Relaxed structures: Fm-3m YB12(100) on Fm-3m SrTe(100)

4 cells of YB12(100) on 5 of SrTe(100), with [01-1] along [01-3]; the film is strained by −0.3% and −0.3% in the plane and +0.2% along its normal. The learned potential PET-MAD placed the film on the substrate, for up to three pairs of terminations. DFT then relaxed up to 6 Å on each side of the interface, with the rest of the substrate held and the rest of the film rigid, and the same atoms of each slab alone.

The interface (144 B, 30 Sr, 30 Te and 12 Y atoms), relaxed in r2SCAN+rVV10:
216
Lattice="4.723 9.446 0 -9.446 4.723 0 0 0 43.2" pbc="T T F"
Te -9.442 4.727 7.154
Te -4.719 4.727 7.154
Te 0.004 4.727 7.154
Te -4.719 9.45 7.154
Te 0.004 9.45 7.154
Sr -2.355 2.364 7.28
Sr -7.078 7.087 7.28
Sr -2.355 7.087 7.28
Sr 2.368 7.087 7.28
Sr -2.355 11.81 7.28
Te -2.358 2.365 10.538
Sr -9.439 4.728 10.495
Sr -4.716 4.728 10.495
Sr 0.007 4.728 10.495
Te -7.081 7.089 10.538
Te -2.358 7.089 10.538
Te 2.365 7.089 10.538
Sr -4.716 9.45 10.495
Sr 0.007 9.45 10.495
Te -2.358 11.812 10.538
Te 0 0 13.845
Sr -2.361 2.361 13.845
Te -4.723 4.723 13.845
Te 0 4.723 13.845
Sr -7.085 7.085 13.845
Sr -2.361 7.085 13.845
Sr 2.361 7.085 13.845
Te -4.723 9.446 13.845
Te 0 9.446 13.845
Sr -2.362 11.808 13.845
Sr 0 0 17.185
Te -2.361 2.361 17.185
Sr -4.723 4.723 17.185
Sr 0 4.723 17.185
Te -7.085 7.085 17.185
Te -2.361 7.085 17.185
Te 2.361 7.085 17.185
Sr -4.723 9.446 17.185
Sr 0 9.446 17.185
Te -2.362 11.808 17.185
Te -4.747 4.718 20.441
Te 0.001 9.413 20.44
Te -0.007 0.019 20.543
Sr -2.356 2.408 20.494
Te 0.006 4.75 20.535
Sr -7.097 7.096 20.455
Sr -2.392 7.05 20.525
Sr 2.412 7.064 20.535
Sr -2.383 11.78 20.493
Te -4.708 9.404 20.633
Sr -4.882 4.568 23.73
Te -6.94 7 23.73
Sr 0.104 9.522 23.652
Te -2.421 2.556 23.826
Te 2.293 7.053 23.842
Te -2.432 11.733 23.788
Sr 0.028 0.189 23.942
Sr -0.09 4.739 23.943
Te -2.385 7.042 24.113
Sr -4.72 9.369 24.275
B -2.825 3.933 25.899
B -7.581 6.357 25.975
B -1.473 11.521 25.972
B -2.333 5.566 26.145
B -3.849 6.66 26.052
B 0.587 2.7 26.215
B -4.098 5.051 26.208
B -0.193 10.45 26.242
B 2.901 7.473 26.253
B -7.236 7.985 26.339
B 3.352 9.097 26.327
B -4.861 12.779 26.274
B 0.889 4.27 26.421
B -0.452 8.857 26.39
B -1.775 9.884 26.356
B -5.148 11.213 26.35
B -7.136 5.092 27.035
B -2.456 2.787 27.124
B -6.547 3.308 27.076
B -4.192 7.968 27.106
B -1.843 0.971 27.151
B 0.538 5.657 27.206
B -0.07 7.487 27.202
B -4.802 9.845 27.178
B -0.775 2.351 27.348
B -5.447 4.662 27.322
B -1.14 6.117 27.33
B -5.872 8.475 27.305
B -3.117 9.347 27.305
B 1.203 10.834 27.319
B -3.497 13.187 27.337
B 1.611 7.015 27.391
B -0.526 1.066 28.546
B -3.741 2.646 28.548
B -5.292 3.385 28.548
B -8.416 5.038 28.536
B -6.09 5.802 28.541
B -5.295 7.334 28.548
B -1.372 3.467 28.575
B -0.589 4.991 28.585
B 1.825 5.758 28.606
B -1.377 7.347 28.588
B -2.915 8.106 28.569
B 1.007 8.172 28.597
B -6.088 9.708 28.577
B 1.776 9.708 28.571
B -3.686 10.509 28.555
B -2.899 12.051 28.557
Y -3.313 5.401 28.667
Y 3.751 7.758 28.739
Y 1.405 3.033 28.753
Y -0.961 10.105 28.757
B -2.555 3.071 29.826
B -5.681 4.6 29.832
B 0.631 5.341 29.832
B -7.263 5.428 29.818
B -4.096 7.699 29.826
B -0.189 7.787 29.839
B -4.901 10.14 29.832
B 2.998 10.069 29.812
B -1.728 12.428 29.82
B -3.309 13.265 29.842
B -0.972 2.251 29.858
B -0.948 6.184 29.888
B 1.394 6.962 29.879
B -5.671 8.527 29.873
B -3.321 9.31 29.869
B 1.414 10.917 29.868
B 0.207 2.62 31.076
B -2.92 4.184 31.073
B 1.004 4.216 31.076
B -4.516 4.981 31.076
B -2.122 5.78 31.075
B -7.643 6.545 31.073
B -3.719 6.578 31.076
B 2.569 7.343 31.076
B -6.845 8.142 31.075
B -0.558 8.907 31.073
B 3.366 8.939 31.076
B -2.154 9.704 31.076
B 0.24 10.503 31.075
B -5.281 11.268 31.073
B -1.357 11.301 31.076
B -4.483 12.865 31.075
B 0.556 1.422 32.318
Y -2.133 1.827 32.34
B -4.167 3.783 32.318
B -0.165 3.826 32.343
Y -6.856 4.189 32.34
B -1.682 4.614 32.317
B 2.176 4.606 32.343
B 2.917 6.145 32.318
B -4.888 6.188 32.343
Y 0.228 6.55 32.34
B -6.405 6.976 32.317
B -2.547 6.967 32.343
B -1.806 8.506 32.318
B 2.197 8.549 32.343
Y -4.495 8.912 32.34
B 0.68 9.337 32.317
B 4.537 9.329 32.343
B -2.526 10.911 32.343
B -4.043 11.699 32.317
B -0.186 11.69 32.343
B -2.905 4.142 33.482
B -7.628 6.503 33.482
B -0.543 8.865 33.482
B -5.266 11.226 33.482
B 0.236 2.605 33.609
B 1.009 4.204 33.638
B -4.487 4.966 33.609
B -2.134 5.751 33.612
B -3.714 6.565 33.638
B 2.597 7.328 33.609
B -6.857 8.112 33.612
B 3.37 8.927 33.638
B -2.126 9.689 33.609
B 0.228 10.474 33.612
B -1.353 11.288 33.638
B -4.495 12.835 33.612
B -2.512 2.964 34.649
B -7.235 5.325 34.649
B -0.151 7.687 34.649
B -4.874 10.048 34.649
B -0.899 2.26 34.888
B -5.622 4.622 34.888
B -1.02 6.155 34.89
B 1.463 6.983 34.888
B -5.743 8.516 34.89
B -3.26 9.345 34.888
B 1.342 10.878 34.89
B -3.381 13.239 34.89
B 0.661 5.251 34.974
B -4.062 7.612 34.974
B 3.022 9.974 34.974
B -1.701 12.336 34.974
B -0.783 4.772 35.842
B -5.506 7.134 35.842
B 1.579 9.495 35.842
B -3.144 11.857 35.842
B -0.267 1.016 35.852
B -4.99 3.378 35.852
B 2.094 5.739 35.852
B -2.629 8.101 35.852
Y 1.396 3.035 35.976
Y -3.327 5.397 35.976
Y 3.758 7.758 35.976
Y -0.965 10.12 35.976
B -3.422 2.789 36.1
B -1.684 3.363 36.105
B -8.145 5.151 36.1
B -6.407 5.725 36.105
B -1.061 7.512 36.1
B 0.678 8.086 36.105
B -5.784 9.874 36.1
B -4.045 10.448 36.105

The strained slab of Fm-3m YB12(100) alone (144 B and 12 Y atoms), relaxed in r2SCAN+rVV10:
156
Lattice="4.723 9.446 0 -9.446 4.723 0 0 0 23.04" pbc="T T F"
B 0.074 2.565 6.609
B 1.138 3.811 6.598
B -3.054 4.58 6.574
B -4.649 4.926 6.609
B -1.985 5.814 6.61
B -3.585 6.173 6.598
B -7.777 6.942 6.574
B 2.435 7.288 6.609
B -6.708 8.176 6.61
B 3.5 8.534 6.598
B -0.693 9.303 6.574
B -2.288 9.649 6.609
B 0.376 10.537 6.61
B -1.223 10.895 6.598
B -5.416 11.665 6.574
B -4.347 12.899 6.61
B -3.03 1.538 7.455
B -1.248 2.132 7.453
B -7.753 3.9 7.454
B -5.972 4.494 7.453
B -0.668 6.261 7.454
B 1.113 6.855 7.453
B -5.391 8.623 7.454
B -3.61 9.217 7.453
B -2.601 3.222 7.61
B 0.685 5.17 7.626
B -7.324 5.583 7.61
B -4.038 7.531 7.626
B -0.24 7.945 7.61
B 3.046 9.893 7.626
B -4.963 10.306 7.61
B -1.677 12.254 7.626
B -0.551 1.042 8.884
B -3.715 2.644 8.882
B -5.274 3.404 8.884
B -1.364 3.426 8.882
B -8.438 5.005 8.882
B -0.572 4.97 8.884
B -6.087 5.788 8.882
B 1.81 5.765 8.884
B -5.295 7.332 8.885
B -1.353 7.367 8.882
B -2.913 8.127 8.884
B 0.998 8.149 8.882
B -6.076 9.729 8.882
B 1.789 9.693 8.885
B -3.725 10.511 8.882
B -2.934 12.055 8.884
Y 1.401 3.022 9.093
Y -3.322 5.383 9.093
Y 3.763 7.745 9.093
Y -0.96 10.106 9.093
B -0.915 2.245 10.146
B -5.638 4.606 10.146
B -1.003 6.151 10.145
B 1.447 6.968 10.146
B -5.726 8.513 10.145
B -3.276 9.329 10.146
B 1.358 10.874 10.145
B -3.364 13.236 10.145
B -2.526 2.997 10.211
B -7.249 5.359 10.211
B 0.613 5.387 10.198
B -4.111 7.748 10.198
B -0.165 7.72 10.211
B -4.888 10.082 10.211
B 2.974 10.11 10.198
B -1.749 12.471 10.198
B 0.208 2.611 11.407
B -2.919 4.175 11.405
B 1.005 4.207 11.407
B -4.515 4.972 11.407
B -2.121 5.771 11.406
B -7.642 6.536 11.405
B -3.718 6.569 11.407
B 2.57 7.333 11.407
B -6.844 8.133 11.406
B -0.557 8.898 11.405
B 3.366 8.93 11.407
B -2.153 9.695 11.407
B 0.24 10.494 11.406
B -5.28 11.259 11.405
B -1.357 11.292 11.407
B -4.483 12.856 11.406
B 0.557 1.413 12.649
B -4.166 3.774 12.649
B -1.681 4.605 12.648
B 2.918 6.136 12.649
B -6.404 6.967 12.648
B -1.805 8.497 12.649
B 0.681 9.328 12.648
B -4.042 11.69 12.648
Y -2.133 1.818 12.671
B -0.164 3.817 12.675
Y -6.856 4.179 12.671
B 2.176 4.597 12.674
B -4.887 6.178 12.675
Y 0.229 6.541 12.671
B -2.547 6.958 12.674
B 2.197 8.54 12.675
Y -4.494 8.902 12.671
B 4.538 9.32 12.674
B -2.526 10.902 12.675
B -0.185 11.681 12.674
B -2.904 4.132 13.813
B -7.627 6.494 13.813
B -0.542 8.855 13.813
B -5.265 11.217 13.813
B 0.236 2.595 13.94
B -4.487 4.957 13.94
B -2.133 5.742 13.943
B 2.598 7.319 13.94
B -6.856 8.103 13.943
B -2.125 9.68 13.94
B 0.228 10.465 13.943
B -4.495 12.826 13.943
B 1.01 4.195 13.969
B -3.713 6.556 13.969
B 3.371 8.918 13.969
B -1.352 11.279 13.969
B -2.511 2.954 14.981
B -7.234 5.316 14.981
B -0.15 7.678 14.981
B -4.873 10.039 14.981
B -0.898 2.251 15.22
B -5.621 4.613 15.22
B -1.019 6.146 15.222
B 1.463 6.974 15.22
B -5.742 8.507 15.222
B -3.26 9.336 15.22
B 1.343 10.869 15.222
B -3.38 13.23 15.222
B 0.661 5.242 15.305
B -4.062 7.603 15.305
B 3.023 9.965 15.305
B -1.7 12.326 15.305
B -0.267 1.007 16.183
B -4.99 3.369 16.183
B -0.782 4.763 16.173
B 2.095 5.73 16.183
B -5.505 7.125 16.173
B -2.628 8.092 16.183
B 1.579 9.486 16.173
B -3.144 11.848 16.173
Y 1.397 3.026 16.307
Y -3.326 5.388 16.307
Y 3.759 7.749 16.307
Y -0.965 10.111 16.307
B -3.421 2.78 16.432
B -1.683 3.354 16.437
B -8.144 5.142 16.432
B -6.406 5.716 16.437
B -1.06 7.503 16.432
B 0.679 8.077 16.437
B -5.783 9.865 16.432
B -4.044 10.439 16.437

The interface (144 B, 30 Sr, 30 Te and 12 Y atoms), relaxed in r2SCAN+rVV10:
216
Lattice="4.723 9.446 0 -9.446 4.723 0 0 0 43.2" pbc="T T F"
Te -9.442 4.727 6.885
Te -4.719 4.727 6.885
Te 0.004 4.727 6.885
Te -4.719 9.45 6.885
Te 0.004 9.45 6.885
Sr -2.355 2.364 7.011
Sr -7.078 7.087 7.011
Sr -2.355 7.087 7.011
Sr 2.368 7.087 7.011
Sr -2.355 11.81 7.011
Sr -9.439 4.728 10.226
Sr -4.716 4.728 10.226
Sr 0.007 4.728 10.226
Sr -4.716 9.45 10.226
Sr 0.007 9.45 10.226
Te -2.358 2.365 10.269
Te -7.081 7.089 10.269
Te -2.358 7.089 10.269
Te 2.365 7.089 10.269
Te -2.358 11.812 10.269
Te 0 0 13.576
Sr -2.361 2.361 13.576
Te -4.723 4.723 13.576
Te 0 4.723 13.576
Sr -7.085 7.085 13.576
Sr -2.361 7.085 13.576
Sr 2.361 7.085 13.576
Te -4.723 9.446 13.576
Te 0 9.446 13.576
Sr -2.362 11.808 13.576
Sr 0 0 16.916
Te -2.361 2.361 16.916
Sr -4.723 4.723 16.916
Sr 0 4.723 16.916
Te -7.085 7.085 16.916
Te -2.361 7.085 16.916
Te 2.361 7.085 16.916
Sr -4.723 9.446 16.916
Sr 0 9.446 16.916
Te -2.362 11.808 16.916
Sr -2.366 2.385 20.229
Sr -7.145 7.03 20.24
Sr -2.294 7.045 20.225
Sr 2.381 6.983 20.239
Te -4.688 9.352 20.206
Te 0.056 9.429 20.245
Te 4.67 9.387 20.246
Te -4.74 4.736 20.26
Te 0.007 4.684 20.261
Sr -2.358 11.782 20.328
Sr -4.554 9.157 23.441
Te -2.477 2.548 23.543
Te 2.564 6.709 23.547
Te -2.114 7.137 23.539
Sr 0.189 9.511 23.524
Sr -4.859 4.857 23.585
Te -7.366 6.891 23.556
Sr 4.493 9.27 23.556
Sr 0.013 4.689 23.727
Te -2.364 11.735 23.773
B 1.08 9.583 26.545
B -1.251 0.917 26.605
Y -3.251 3.099 26.631
B -5.253 5.344 26.566
B -1.016 5.315 26.587
B 0.688 5.996 26.617
B -5.706 7.483 26.579
Y -1.04 7.937 26.648
B -4.002 8.244 26.573
B 4.091 8.63 26.57
Y -5.74 10.386 26.646
Y -7.932 5.559 26.69
B 1.54 7.633 26.685
B -5.913 3.854 26.821
B -3.175 9.661 26.832
B -3.955 12.472 26.816
B -0.602 2.484 26.886
B -2.645 5.864 26.859
B -7.285 8.192 26.873
B -0.3 10.473 26.851
B 0.748 3.063 27.74
B -0.969 3.909 27.737
B 1.523 4.799 27.723
B -1.774 10.205 27.691
B -3.472 11.086 27.695
B -0.819 11.873 27.669
B -2.532 12.715 27.735
B -3.999 5.466 27.804
B -3.189 7.157 27.811
B 2.931 7.859 27.781
B 2.172 10.253 27.834
B -5.627 6.31 27.917
B -0.108 5.442 28.035
B -4.817 7.889 28.018
B 1.311 8.672 27.981
B 3.8 9.451 28.006
B -2.913 1.976 29.044
B -4.498 2.778 29.041
B -2.095 3.561 29.042
B 3.365 6.756 29.034
B -2.038 7.537 29.048
B -6.808 9.876 29.035
B -7.609 4.334 29.089
B -3.68 4.361 29.05
B -6.803 5.927 29.106
B -8.393 6.717 29.074
B 0.171 8.274 29.134
B -1.373 9.164 29.076
B -4.507 10.676 29.056
B -9.22 5.126 29.162
B -0.508 6.618 29.209
B -5.239 9.044 29.154
B -0.159 1.656 30.345
B -1.704 2.391 30.319
B -4.889 3.964 30.322
B -6.416 4.724 30.343
B -2.513 4.771 30.329
B 2.206 6.345 30.327
Y -4.472 6.715 30.346
B -7.237 7.149 30.343
B -6.498 8.687 30.348
B -2.528 8.715 30.337
Y 2.591 9.092 30.338
B -4.042 9.502 30.346
B -0.181 9.533 30.347
B 0.621 11.039 30.327
Y -2.122 11.46 30.328
B -4.877 11.86 30.331
Y 0.247 4.346 30.386
B -1.784 6.316 30.362
B 0.685 7.107 30.383
B -4.069 13.361 30.358
B -2.901 1.987 31.607
B -4.498 2.785 31.605
B -2.104 3.584 31.607
B -7.624 4.348 31.607
B -3.701 4.382 31.604
B -9.221 5.146 31.605
B -6.827 5.946 31.607
B -8.424 6.743 31.604
B -0.539 6.71 31.607
B -2.136 7.508 31.605
B 0.257 8.307 31.607
B -5.262 9.071 31.607
B -1.339 9.105 31.604
B -6.859 9.869 31.605
B -4.466 10.668 31.607
B -6.062 11.466 31.604
B 0.631 3.199 32.815
B -0.977 3.959 32.846
B 1.462 4.772 32.845
B -0.146 5.529 32.814
B -4.092 5.561 32.815
B -5.7 6.32 32.846
B -3.261 7.134 32.845
B -4.87 7.89 32.814
B 2.992 7.922 32.815
B 1.384 8.682 32.846
B 3.824 9.495 32.845
B -1.731 10.284 32.815
B 2.215 10.252 32.814
B -3.339 11.043 32.846
B -0.899 11.857 32.845
B -2.508 12.613 32.814
Y -3.3 3.183 33.925
Y -8.024 5.544 33.925
Y -0.939 7.906 33.925
Y -5.662 10.267 33.925
B -1.319 1.226 34.111
B -0.565 2.781 34.112
B -6.042 3.588 34.111
B -5.288 5.143 34.112
B -1.351 5.149 34.114
B -2.887 5.944 34.113
B 1.043 5.949 34.111
B -6.074 7.511 34.114
B 1.797 7.504 34.112
B -7.61 8.306 34.113
B -3.68 8.311 34.111
B -2.926 9.866 34.112
B 1.011 9.873 34.114
B -0.526 10.667 34.113
B -3.712 12.234 34.114
B -5.249 13.029 34.113
B 0.703 2.98 35.342
B -4.02 5.341 35.342
B -0.22 5.748 35.349
B 3.064 7.703 35.342
B -4.943 8.11 35.349
B -1.659 10.065 35.342
B 2.142 10.471 35.349
B -2.581 12.833 35.349
B -0.645 4.068 35.538
B 1.133 4.662 35.54
B -5.368 6.43 35.538
B -3.59 7.024 35.54
B 1.717 8.791 35.538
B 3.495 9.386 35.54
B -3.006 11.153 35.538
B -1.228 11.747 35.54
B 0.08 0.374 36.408
B -3.032 2.388 36.369
B -4.643 2.735 36.408
B -1.95 3.632 36.404
B -3.563 3.984 36.361
B -7.755 4.75 36.369
B 2.441 5.096 36.408
B -6.673 5.993 36.404
B -8.287 6.346 36.361
B -0.671 7.111 36.369
B -2.282 7.458 36.408
B 0.412 8.355 36.404
B -1.202 8.707 36.361
B -5.394 9.473 36.369
B -4.311 10.716 36.404
B -5.925 11.069 36.361

The strained slab of Fm-3m YB12(100) alone (144 B and 12 Y atoms), relaxed in r2SCAN+rVV10:
156
Lattice="4.723 9.446 0 -9.446 4.723 0 0 0 23.04" pbc="T T F"
B -1.359 0.839 6.584
B -5.203 5.362 6.584
B -3.1 6.063 6.584
B -5.824 7.223 6.584
B 1.881 7.724 6.584
B -3.721 7.924 6.584
B 3.984 8.425 6.584
B 1.261 9.585 6.584
Y -3.282 3.101 6.694
Y -5.643 10.185 6.694
Y -8.004 5.462 6.753
Y -0.92 7.824 6.753
B -0.68 2.361 6.873
B -5.883 3.84 6.871
B -1.643 5.253 6.871
B 1.201 6.202 6.871
B -7.281 8.033 6.871
B -3.041 9.445 6.872
B -0.196 10.395 6.871
B -4.005 12.338 6.871
B 0.682 3.019 7.713
B -1.049 3.845 7.675
B 1.57 4.718 7.675
B -0.16 5.544 7.712
B -1.68 10.104 7.712
B -3.41 10.93 7.675
B -0.791 11.803 7.675
B -2.522 12.629 7.712
B -4.07 5.467 7.939
B -4.854 7.82 7.939
B 3.015 7.828 7.939
B 2.23 10.181 7.939
B -5.718 6.225 7.979
B -3.207 7.062 7.979
B 1.367 8.586 7.979
B 3.878 9.423 7.979
B -2.881 1.9 9.094
B -4.47 2.705 9.062
B -2.093 3.497 9.062
B -7.59 4.218 9.101
B -3.682 4.302 9.094
B -9.143 5.083 9.13
B -6.866 5.842 9.129
B -0.505 6.579 9.101
B -8.419 6.707 9.101
B -2.058 7.445 9.13
B 0.218 8.203 9.129
B -5.243 8.985 9.094
B -1.335 9.069 9.101
B -6.831 9.789 9.062
B -4.455 10.582 9.062
B -6.043 11.387 9.094
B -1.683 2.319 10.348
B -4.882 3.884 10.348
Y 0.261 4.282 10.344
B -2.471 4.686 10.348
B 2.203 6.245 10.348
B -6.452 8.599 10.348
B -4.044 9.403 10.348
B 0.632 10.961 10.348
Y -2.101 11.366 10.344
B -4.832 11.771 10.348
B -0.148 1.568 10.361
B -6.416 4.635 10.362
B -1.693 6.208 10.362
Y -4.462 6.643 10.359
B 0.668 6.996 10.362
B -7.23 7.078 10.362
B -2.509 8.652 10.361
Y 2.622 9.005 10.359
B -0.145 9.439 10.362
B -4.055 13.293 10.362
B -2.882 1.904 11.625
B -4.479 2.701 11.623
B -2.085 3.501 11.625
B -7.605 4.265 11.625
B -3.682 4.298 11.622
B -9.202 5.063 11.623
B -6.808 5.862 11.625
B -0.52 6.627 11.625
B -8.405 6.66 11.622
B -2.117 7.425 11.623
B 0.276 8.224 11.625
B -5.243 8.988 11.625
B -1.32 9.021 11.622
B -6.84 9.786 11.623
B -4.447 10.585 11.625
B -6.043 11.383 11.622
B 0.65 3.116 12.833
B -0.127 5.446 12.832
B -4.073 5.478 12.833
B -4.85 7.807 12.832
B 3.011 7.839 12.833
B -1.712 10.201 12.833
B 2.234 10.169 12.832
B -2.489 12.53 12.832
B -0.958 3.876 12.864
B 1.481 4.689 12.863
B -5.681 6.237 12.864
B -3.242 7.05 12.863
B 1.403 8.599 12.864
B 3.843 9.412 12.863
B -3.32 10.96 12.864
B -0.88 11.773 12.863
Y -3.281 3.099 13.943
Y -8.004 5.461 13.943
Y -0.92 7.822 13.943
Y -5.643 10.184 13.943
B -1.299 1.143 14.129
B -0.546 2.698 14.13
B -6.022 3.505 14.129
B -5.269 5.059 14.13
B -1.332 5.066 14.132
B -2.868 5.861 14.131
B 1.062 5.866 14.129
B -6.055 7.428 14.132
B 1.816 7.421 14.13
B -7.591 8.223 14.131
B -3.661 8.228 14.129
B -2.907 9.783 14.13
B 1.03 9.789 14.132
B -0.507 10.584 14.131
B -3.693 12.151 14.132
B -5.23 12.946 14.131
B 0.722 2.897 15.36
B -4.001 5.258 15.36
B -0.201 5.665 15.367
B 3.084 7.62 15.36
B -4.924 8.026 15.367
B -1.639 9.981 15.36
B 2.161 10.388 15.367
B -2.562 12.749 15.367
B -0.626 3.985 15.556
B 1.153 4.579 15.558
B -5.349 6.346 15.556
B -3.57 6.941 15.558
B 1.736 8.708 15.556
B 3.514 9.302 15.558
B -2.987 11.069 15.556
B -1.209 11.664 15.558
B 0.099 0.29 16.425
B -3.013 2.305 16.386
B -4.624 2.652 16.425
B -1.93 3.549 16.422
B -3.544 3.901 16.379
B -7.736 4.666 16.386
B 2.46 5.013 16.425
B -6.653 5.91 16.422
B -8.267 6.262 16.379
B -0.652 7.028 16.386
B -2.263 7.375 16.425
B 0.431 8.272 16.422
B -1.183 8.624 16.379
B -5.375 9.389 16.386
B -4.292 10.633 16.422
B -5.906 10.985 16.379
